Relaxed structures: amorphous Ta58Al28Bi8Ti6 oxide

A learned potential made each cell by melting and quenching, and DFT then relaxed it at 0 K.

A cell of the glass, with its volume free (Al9Bi2O68Ta19Ti2), relaxed in r2SCAN+rVV10:
100
Lattice="11.0475 0 0 0 11.0475 0 0 0 11.0475" pbc="T T T"
O 8.712 2.955 0.123
Ta 5.025 9.703 0.148
O 6.647 8.877 0.248
Bi 2.234 7.166 0.317
O 3.882 2.767 0.48
O 9.258 9.208 0.464
O 0.879 0.018 0.583
O 7.701 6.503 0.738
O 3.134 9.54 0.854
O 6.358 4.136 1.007
O 0.646 8.29 1.32
O 0.119 3.827 1.634
Ti 8.226 3.108 1.784
Al 10.106 8.821 1.889
O 5.389 10.555 1.867
Ta 4.946 3.083 1.95
Ta 1.68 10.013 2.014
O 6.72 2.097 2.336
Al 8.118 6.323 2.446
O 8.606 4.666 2.502
O 8.092 10.851 2.617
O 9.571 1.958 2.65
O 9.051 7.823 2.896
O 10.76 10.194 2.855
O 4.512 1.575 3.095
O 2.3 0.221 3.184
O 4.228 4.265 3.151
O 2.293 8.552 3.245
Ta 6.311 0.359 3.26
Ta 11.041 3.113 3.362
O 1.854 3.077 3.682
Ta 9.423 0.274 3.867
O 7.262 6.665 4.007
O 6.513 9.537 4.152
Al 3.569 0.611 4.347
O 2.787 6.061 4.32
Al 7.905 8.409 4.274
O 10.368 4.37 4.448
O 7.905 1.278 4.723
Ta 2.904 4.236 4.814
Ta 3.046 7.918 4.82
O 5.323 0.394 4.941
O 10.692 1.526 4.868
O 9.04 9.714 4.901
O 3.59 9.867 5.138
O 7.28 4.142 5.239
O 4.886 7.763 5.205
O 2.834 1.555 5.655
Bi 11.041 6.084 5.789
Al 7.695 2.586 5.922
Ta 7.28 5.887 5.868
Ta 5.443 9.603 5.882
O 1.495 4.512 5.992
O 7.489 8.142 6.074
O 4.212 3.951 6.167
O 1.873 7.773 6.278
O 8.96 5.832 6.573
Al 10.453 1.568 6.66
O 6.34 2.258 6.941
O 9.574 0.108 6.999
Ta 8.647 9.567 7.036
O 1.75 10.046 6.996
O 6.847 10.576 6.988
O 9.117 2.697 7.125
O 10.242 8.475 7.082
O 4.417 0.022 7.335
Ta 2.54 0.607 7.254
O 6.005 5.767 7.263
O 5.157 8.614 7.583
O 0.832 1.516 7.671
O 0.444 6.424 7.886
Ta 0.917 8.484 7.93
Ta 4.31 4.327 8.041
O 3.61 6.139 7.995
Ta 5.913 0.995 8.239
O 2.723 3.762 8.743
Ta 5.087 7.142 8.679
O 8.252 9.187 8.843
O 4.748 2.441 8.918
O 0.343 10.018 9.054
O 7.517 1.387 9.187
Ta 8.815 2.786 9.215
O 2.657 0.799 9.252
O 7.596 4.276 9.27
Al 10.829 5.794 9.354
O 10.385 4.079 9.514
O 6.843 6.921 9.479
O 1.804 7.963 9.493
O 10.071 1.394 9.679
O 5.087 5.166 9.763
Ta 0.694 0.629 9.871
Al 3.119 2.449 9.948
O 9.651 6.926 9.897
O 5.304 10.973 9.913
O 4.409 8.028 10.239
Ta 8.277 8.097 10.414
Ti 6.765 5.238 10.545
O 1.397 2.458 10.557
O 0.985 5.529 10.662
Al 0.454 3.854 10.972

A cell of the glass, with its volume free (Al9Bi3O67Ta18Ti2), relaxed in r2SCAN+rVV10:
99
Lattice="10.8061 0 0 0 10.8061 0 0 0 10.8061" pbc="T T T"
O 10.031 5.935 0.247
O 2.907 1.957 0.349
O 3.519 9.8 0.372
O 7.29 1.735 0.47
Ta 2.279 3.663 0.458
Bi 5.947 3.412 0.726
Ta 10.075 4 0.91
O 8.179 10.111 1.134
Al 0.486 7.298 1.15
O 6.756 7.991 1.322
O 0.097 10.607 1.325
O 3.832 4.447 1.356
O 1.705 5.978 1.45
O 3.975 7.553 1.356
O 4.994 1.693 1.746
O 9.701 2.361 1.976
O 1.188 3.343 2.012
Al 3.222 9.104 1.978
O 1.497 8.584 2.149
O 9.882 7.551 2.297
Ta 8.176 8.592 2.321
Ta 3.405 6.053 2.427
Bi 7.99 1.197 2.49
O 10.066 4.697 2.749
O 2.551 10.749 2.733
O 6.948 3.607 2.774
O 5.388 5.932 2.816
O 4.634 9.564 3.063
Ta 0.651 10.165 3.079
Ta 4.178 0.921 3.206
O 7.905 6.659 3.301
Al 0.067 2.984 3.394
O 9.476 9.969 3.475
Al 9.56 6.088 3.654
Ta 6.755 5.2 3.778
O 0.636 1.161 3.917
O 2.881 7.293 3.927
O 7.212 9.114 3.911
O 3.335 4.841 3.961
O 5.728 0.671 4.233
O 3.596 2.321 4.256
O 0.09 6.426 4.703
O 9.711 2.742 4.789
O 0.869 9.071 4.77
O 8.012 0.944 4.92
O 1.142 3.472 4.878
Ta 5.363 9.307 4.893
O 8.565 5.045 4.995
Ti 8.548 10.086 5.197
Ta 1.568 7.248 5.305
Ta 2.934 3.804 5.437
O 5.892 5.072 5.444
O 3.858 10.211 5.547
O 5.161 7.614 5.671
Al 6.487 1.108 5.803
Ta 0.519 1.683 5.921
O 10.046 0.179 6.023
O 6.655 10.094 6.181
Ta 8.842 3.63 6.288
O 2.246 5.616 6.318
O 7.121 2.793 6.387
O 9.232 8.743 6.382
O 1.509 0.072 6.644
O 2.382 2.197 6.565
Al 0.233 9.589 6.621
O 4.949 1.565 6.652
Al 3.257 0.574 6.767
Ta 5.681 6.185 7.026
O 1.158 8.028 7.034
O 4.096 4.079 7.068
O 10.32 2.679 7.179
O 7.136 7.188 7.427
Ta 5.597 2.877 7.933
O 8.854 4.732 7.857
Al 8.43 8.322 7.887
O 6.247 4.633 8.216
O 4.278 6.667 8.219
Ti 2.799 5.522 8.263
O 10.678 9.521 8.437
O 3.767 10.804 8.355
O 7.045 1.526 8.521
O 9.559 7.184 8.7
Al 0.447 7.795 8.772
O 1.502 6.411 9.008
O 7.743 9.427 9.059
O 4.853 2.293 9.564
O 3.013 4.325 9.584
Ta 8.675 5.65 9.57
O 1.709 0.402 9.773
Ta 7.556 0.355 9.88
O 9.478 0.694 9.885
O 7.145 6.44 10.049
Ta 3.775 0.525 10.103
Ta 0.163 10.389 10.198
O 5.696 10.557 10.336
O 0.521 3.658 10.368
Bi 5.468 8.257 10.504
O 0.464 8.394 10.527
O 8.47 3.998 10.687

A cell of the glass, with its volume free (Al9Bi3O67Ta18Ti2), relaxed in r2SCAN+rVV10:
99
Lattice="10.9355 0 0 0 10.9355 0 0 0 10.9355" pbc="T T T"
O 4.316 4.37 0.018
O 1.261 10.738 0.102
Al 0.785 3.514 0.159
O 5.967 6.74 0.169
O 1.855 5.24 0.337
Al 9.464 5.112 0.434
Ta 7.846 10.322 0.434
Al 3.989 2.628 0.581
O 5.823 2.373 0.83
Ta 2.443 9.517 0.803
O 2.194 2.632 1.062
Al 5.219 5.523 1.123
O 8.287 8.569 1.193
O 9.565 0.077 1.403
O 4.28 8.69 1.361
O 10.696 4.213 1.575
Al 2.262 6.267 1.662
O 1.633 7.997 1.744
O 8.612 5.925 1.781
O 6.984 10.912 1.935
O 6.359 4.565 1.997
O 2.886 10.848 2.074
O 3.973 6.271 2.152
O 4.047 2.721 2.534
Ta 8.288 7.429 2.722
O 0.472 1.088 2.815
Ta 2.236 1.642 2.808
Ta 5.76 3.207 3.089
O 1.426 5.881 3.142
O 6.36 7.136 3.124
Ti 10.068 10.816 3.131
Al 0.421 4.408 3.208
Ta 4.554 8.095 3.269
O 10.092 7.287 3.513
O 8.361 9.386 3.629
Ti 1.001 7.844 3.661
O 6.559 1.707 3.827
O 5.442 9.67 3.845
O 1.59 3.22 3.91
O 0.35 9.561 3.892
O 8.937 0.876 4.028
O 2.836 8.293 3.983
Ta 7.044 10.754 3.95
O 2.947 1.156 4.533
O 5.749 4.403 4.53
O 10.268 4.713 4.549
O 8.058 6.33 4.712
Al 6.306 6.088 4.786
O 4.758 7.007 5.001
Ta 9.854 6.31 5.422
O 0.836 7.061 5.434
O 0.558 1.291 5.905
Ta 2.203 2.327 5.885
O 7.326 10.844 5.863
O 9.436 8.276 5.951
O 4.021 3.241 6.058
Bi 2.62 5.858 6.085
Bi 9.008 1.803 6.192
O 6.605 8.336 6.248
Bi 0.518 10.068 6.334
O 7.086 2.965 6.428
O 1.346 3.962 6.619
O 6.063 5.743 6.646
Ta 8.126 9.234 6.812
Al 5.225 7.424 6.864
Ta 5.588 3.884 6.951
O 9.54 10.721 7.138
O 9.981 5.622 7.188
O 3.418 7.635 7.176
O 2.689 1.495 7.502
O 9.936 2.887 7.892
O 0.255 8.159 7.989
O 2.12 9.911 7.993
O 5.061 10.892 8.009
O 4.12 4.863 8.109
Ta 0.082 4.298 8.197
O 1.687 6.063 8.285
O 8.433 8.486 8.524
O 5.539 7.793 8.563
Ta 2.112 8.073 8.685
Ta 3.525 0.317 8.753
O 6.042 3.202 8.771
O 1.774 3.637 9.312
Ta 2.993 5.07 9.591
Ta 10.06 8.257 9.574
O 10.553 4.618 9.982
O 3.365 7.022 9.981
O 3.473 9.48 9.992
O 3.861 1.455 10.209
O 9.689 10.041 10.189
O 7.861 1.048 10.265
Ta 6.982 2.699 10.318
Ta 5.155 8.173 10.282
O 1.064 8.354 10.293
O 9.632 6.79 10.532
O 6.349 9.625 10.461
O 10.766 2.129 10.629
O 8.117 4.024 10.804
Al 10.615 0.505 10.932

A cell of the glass, with its volume free (Al9Bi2O68Ta19Ti2), relaxed in r2SCAN+rVV10:
100
Lattice="10.961 0 0 0 10.961 0 0 0 10.961" pbc="T T T"
Bi 3.811 8.071 0.14
O 3.688 10.31 0.144
Ta 0.29 1.753 0.165
Ta 8.178 5.417 0.268
O 3.836 5.593 0.273
O 8.454 7.715 0.444
O 10.131 5.722 0.597
O 5.518 1.468 0.73
O 5.876 8.804 0.717
Ta 3.684 1.006 0.793
O 7.492 3.739 0.759
Ti 5.778 3.24 1.205
O 3.69 3.315 1.179
O 9.962 1.309 1.515
O 1.768 1.204 1.578
O 10.942 8.466 1.791
Al 3.596 5.084 2.012
O 2.552 6.575 2.095
O 7.975 5.935 2.169
O 5.361 4.952 2.289
Ta 9.39 7.537 2.26
O 2.189 9.421 2.522
O 8.389 9.586 2.466
O 3.873 0.762 2.832
Ta 9.364 0.259 2.971
O 6.175 2.482 2.965
Ta 1.409 7.685 3.028
O 10.818 6.462 3.187
Ta 2.008 0.175 3.325
O 2.702 4.306 3.336
Al 6.526 5.851 3.267
O 6.113 7.573 3.504
O 0.053 10.632 3.507
O 6.127 10.54 3.751
Ta 5.428 1.335 4.139
O 8.73 7.748 4.051
O 8.971 1.634 4.153
Ta 7.132 8.951 4.194
O 1.259 1.78 4.26
O 2.879 7.638 4.457
Ta 2.371 3.341 4.821
O 6.769 5.15 4.794
O 0.643 8.441 4.814
O 8.734 10.233 4.941
O 3.976 2.282 4.975
O 2.695 10.455 4.979
O 0.376 3.817 5.262
O 6.652 1.419 5.641
Bi 10.46 5.755 5.809
Ti 10.477 9.497 5.77
Al 0.116 2.116 5.867
Ta 2.583 8.756 5.919
O 6.762 8.969 6.047
O 10.499 0.454 6.12
Ta 8.453 0.927 6.092
O 2.86 4.66 6.112
Al 7.002 5.403 6.431
O 1.746 2.056 6.661
O 9.647 8.206 6.707
O 9.359 2.549 6.8
O 4.22 9.011 6.836
O 8.72 5.133 6.853
O 1.042 9.465 7.03
O 2.232 7.159 7.077
O 6.165 6.699 7.279
O 8.285 0.075 7.722
O 0.428 5.041 7.746
Ta 2.358 5.451 7.74
O 4.784 1.994 7.76
O 6.63 4.286 7.811
Ta 5.859 8.664 7.758
Al 8.5 3.687 8.028
Ta 2.989 1.725 8.064
O 2.688 10.877 8.299
Al 9.426 8.255 8.442
O 2.363 3.505 8.581
O 4.091 5.152 8.628
Al 5.963 2.885 8.683
Al 5.634 5.967 8.828
O 7.727 8.22 8.833
O 7.588 2.292 8.89
Ta 1.174 9.83 9.022
O 10.244 9.662 9.061
O 6.031 9.953 9.096
O 10.33 6.961 9.184
O 4.922 7.602 9.205
Al 8.53 0.835 9.319
O 9.177 4.464 9.532
O 9.999 1.703 9.756
Ta 10.93 5.368 9.843
O 1.874 5.642 9.75
O 1.977 8.416 9.789
O 3.137 1.913 10.097
O 5.231 3.54 10.15
O 6.786 5.893 10.14
O 1.082 0.248 10.328
Ta 3.271 4.055 10.287
Ta 7.262 9.137 10.562
O 8.063 10.804 10.696
O 0.948 3.533 10.834

A cell of the glass, with its volume free (Al9Bi3O67Ta18Ti2), relaxed in r2SCAN+rVV10:
99
Lattice="10.7902 0 0 0 10.7902 0 0 0 10.7902" pbc="T T T"
O 4.971 1.89 0.128
O 1.238 9.548 0.059
Ta 0.933 0.695 0.21
O 7.247 0.958 0.357
O 9.733 0.468 0.552
O 7.276 7.703 0.587
O 2.706 5.412 0.681
Ta 6.538 2.65 1.004
Al 4.531 5.716 1.04
O 8.825 5.872 1.109
O 0.479 7.197 1.063
O 4.817 9.972 1.113
O 8.354 3.498 1.227
Ta 9.004 7.824 1.486
Al 1.083 8.765 1.625
O 5.411 4.318 1.725
Al 1.347 5.852 1.838
O 0.23 4.543 1.982
O 4.416 7.096 1.986
O 0.959 0.771 2.059
Al 4.309 8.767 2.241
O 10.309 9.152 2.311
O 2.546 8.963 2.543
Ta 9.296 4.549 2.713
O 7.861 8.946 2.731
Bi 9.656 0.469 2.841
O 6.359 2.229 2.794
O 9.397 6.678 3.255
O 9.662 2.712 3.487
O 1.443 6.446 3.545
O 3.624 3.513 3.596
O 7.502 4.527 3.62
Ta 5.716 3.925 3.691
O 5.127 9.018 3.797
Ta 6.913 9.302 4.314
O 5.244 5.608 4.472
O 10.1 4.722 4.63
Bi 2.48 8.09 4.595
O 6.802 0.297 4.685
Ta 10.484 6.705 4.865
O 0.292 8.451 4.861
O 3.073 0.89 4.976
O 10.264 0.904 5.032
Ta 3.295 2.739 5.222
O 5.331 2.793 5.289
Ta 10.065 2.895 5.441
O 8.726 9.528 5.546
O 6.869 7.812 5.633
O 1.371 3.291 5.653
O 8.308 2.788 6.031
Ti 5.66 6.384 6.04
O 1.208 6.306 6.103
O 3.927 7.122 6.209
O 9.226 6.629 6.437
O 3.458 4.297 6.518
Al 2.816 0.158 6.567
Bi 6.686 1.507 6.587
Al 8.432 8.227 6.711
O 1.193 10.406 6.713
Ta 10.144 10.671 6.728
O 6.536 4.989 6.901
Ta 1.734 4.795 7.046
O 3.777 9.551 6.98
O 10.521 1.833 7.247
O 10.38 4.335 7.209
O 3.194 1.718 7.352
O 10.024 8.837 7.555
O 8.434 0.113 7.797
Ta 3.665 7.96 8.005
O 5.63 2.903 8.139
Al 9.383 5.73 8.084
O 5.301 6.655 8.064
O 7.496 8.18 8.143
O 2.65 6.08 8.406
O 1.957 8.484 8.638
Ta 5.858 4.76 8.715
O 1.489 3.908 8.824
O 5.02 0.448 8.855
Ta 10.365 2.926 8.875
O 10.547 6.777 8.913
Ta 4.002 2.026 9.074
O 7.675 5.9 9.136
O 10.59 10.69 9.107
Ta 0.161 8.56 9.245
O 8.763 2.015 9.326
O 4.052 4.023 9.505
O 9.562 4.518 9.492
O 4.761 8.598 9.476
Ta 6.512 7.702 9.629
Ta 8.63 0.129 9.787
Al 2.584 4.959 9.771
O 7.046 9.748 9.947
O 2.564 1.228 10.068
O 6.812 3.853 10.183
O 5.414 6.041 10.336
O 0.343 2.454 10.497
O 9.438 8.745 10.545
Al 8.257 4.804 10.626
Ti 5.596 10.773 10.569

A cell of the glass, with its volume free (Al9Bi2O68Ta19Ti2), relaxed in r2SCAN+rVV10:
100
Lattice="11.3401 0 0 0 11.3401 0 0 0 11.3401" pbc="T T T"
O 10.591 2.474 0.094
O 5.484 8.714 0.416
Ta 8.047 0.279 0.751
O 7.598 2.127 0.804
Al 1.536 4.212 0.79
O 5.858 3.949 1.117
O 8.599 4.639 1.164
O 1.639 2.49 1.29
O 2.994 7.525 1.268
Ta 3.114 1.085 1.373
Ta 0.014 1.166 1.503
O 0.255 5.185 1.547
O 3.007 4.787 1.571
O 7.854 9.804 1.57
O 1.597 0.045 1.784
O 9.66 0.301 1.803
Ta 5.749 10.003 1.801
O 4.078 10.785 1.814
Al 10.051 4.373 1.96
O 7.669 7.186 2.122
Ta 6.136 2.5 2.24
O 10.397 8.075 2.237
O 6.541 0.486 2.285
Al 8.737 8.534 2.372
O 4.28 2.071 2.499
O 10.478 2.796 2.601
Ta 3.316 6.221 2.639
O 5.159 6.475 2.958
Ta 11.126 6.693 3.248
O 9.916 5.33 3.473
O 1.689 6.838 3.509
O 5.583 9.07 3.478
O 0.46 1.069 3.703
Ta 6.775 7.061 3.739
O 6.73 3.081 3.861
O 8.261 8.613 4.117
Al 11.233 2.714 4.157
O 3.419 5.164 4.424
O 0.874 4.086 4.55
O 7.445 5.598 4.567
O 1.151 9.772 4.699
O 11.074 7.458 4.987
O 3.266 8.185 5.097
Al 4.799 8.925 5.089
O 7.275 11.184 5.155
Al 7.078 4.055 5.288
Al 8.422 9.87 5.32
Ta 0.307 11.297 5.256
O 5.966 7.656 5.578
O 9.98 10.563 5.629
O 10.708 2.144 5.73
Ta 2.26 4.564 5.709
Ta 1.49 8.028 5.688
O 2.986 2.814 6.117
O 8.357 3.323 6.216
O 5.01 10.117 6.31
O 5.492 1.688 6.44
O 5.758 4.315 6.405
O 1.725 6.242 6.552
Ta 6.31 0.08 6.725
O 1.345 0.536 6.681
O 7.82 9.302 6.944
Ta 10 3.382 7.048
O 10.014 5.238 7.1
Ti 6.687 7.824 7.28
O 1.294 8.882 7.302
Ta 4.641 3.21 7.39
O 0.913 3.719 7.437
Al 1.823 2.066 7.512
O 7.828 6.576 7.607
O 3.352 4.67 7.744
O 7.903 0.261 7.842
O 3.373 1.744 8.287
Ta 9.635 6.53 8.518
O 9.744 8.433 8.479
O 9.608 2.645 8.723
O 5.553 8.189 8.651
Ta 8.834 10.154 8.674
O 10.622 10.945 8.702
Ta 1.791 5.312 8.844
O 5.391 11.189 8.837
O 0.177 6.233 8.933
O 0.875 1.672 9.005
O 5.492 2.801 9.049
Bi 1.415 10.26 8.986
Al 4.578 1.317 9.462
O 2.828 6.675 9.642
O 7.548 9.35 9.749
Ta 10.636 1.375 9.872
O 8.887 5.825 9.987
Ta 5.58 9.578 9.991
O 3.609 9.47 10.089
O 8.877 0.209 10.36
O 1.663 4.29 10.373
O 1.088 8.709 10.46
Bi 7.476 4.162 10.944
Ti 2.672 8.054 10.853
O 3.775 1.187 10.999
O 0.15 0.188 11.164
O 6.273 11.015 11.291
